Relaxed point defects in Sc3Sb2Te (Immm)

Each is one defect in a periodic cell, named by the atoms that it adds and removes. Nearby atoms may have rearranged, and its site needn't be the most stable one. Unless it was free, the lattice is the bulk crystal's, which may come from another functional.

One interstitial F atom (FSb24Sc36Te12), relaxed in r2SCAN with the lattice free:
73
Lattice="0 -11.7802 0 -12.5276 5.8901 0 0 -5.8901 -12.4873" pbc="T T T"
Te -4.201 -14.754 -12.471
Te -0.006 -14.783 -12.476
Sc -8.401 -11.81 -12.454
Te -8.339 -8.864 -12.471
Sc -0.006 -5.952 -12.469
Sc -4.139 -5.92 -12.454
Sb -6.222 -11.794 -10.487
Sb -2.089 -11.828 -10.47
Sb -10.45 -5.938 -10.47
Sb -6.317 -5.904 -10.487
Sc -2.139 -8.871 -10.391
Sb -2.053 -5.929 -10.371
Sc -10.401 -2.981 -10.391
Sb -10.487 -0.039 -10.371
Sc -2.1 -14.767 -10.321
Sc -10.44 -8.877 -10.321
Sc -6.23 -8.849 -10.313
Sc -6.309 -2.959 -10.313
Sc -0.006 -11.931 -8.451
Sc -8.27 -11.783 -8.484
Sb -0.006 -9.04 -8.493
Sc -4.27 -5.893 -8.484
Sc -4.167 -11.783 -8.437
Sc -8.373 -5.893 -8.437
Sb -0.006 -14.85 -8.294
Sb -8.332 -8.827 -8.32
Sb -4.13 -8.837 -8.282
Sb -8.409 -2.947 -8.282
Sb -4.207 -2.937 -8.32
Sc -0.006 -6.068 -8.216
Te -6.221 -11.767 -6.257
Te -2.075 -11.709 -6.257
Sc -10.423 -8.755 -6.257
Sc -6.246 -8.818 -6.257
Sc -1.909 -8.674 -6.257
F -0.006 -7.214 -6.257
Te -6.318 -5.877 -6.257
Te -10.464 -5.819 -6.257
Te -2.402 -5.741 -6.257
Sc -6.294 -2.928 -6.257
Sc -2.116 -2.865 -6.257
Sc -10.63 -2.784 -6.257
Te -10.137 0.149 -6.257
Sc -0.006 -6.068 -4.299
Sb -8.332 -8.827 -4.195
Sb -4.13 -8.837 -4.233
Sb -0.006 -3.07 -4.221
Sb -8.409 -2.947 -4.233
Sb -4.207 -2.937 -4.195
Sc -0.006 -11.931 -4.064
Sc -8.373 -5.893 -4.078
Sc -4.167 -0.003 -4.078
Sb -0.006 -9.04 -4.021
Sc -4.27 -5.893 -4.031
Sc -8.27 -0.003 -4.031
Sc -6.23 -8.849 -2.202
Sc -6.309 -2.959 -2.202
Sc -2.1 -2.987 -2.194
Sc -10.44 2.903 -2.194
Sc -2.139 -8.871 -2.124
Sb -2.053 -5.929 -2.144
Sc -10.401 -2.981 -2.124
Sb -10.487 -0.039 -2.144
Sb -10.45 -5.938 -2.045
Sb -6.317 -5.904 -2.028
Sb -6.222 -0.014 -2.028
Sb -2.089 -0.048 -2.045
Sc -4.139 -5.92 -0.061
Sc -8.401 -0.03 -0.061
Sc -0.006 -5.952 -0.046
Te -4.201 -2.974 -0.044
Te -0.006 -3.002 -0.038
Te -8.339 2.916 -0.044
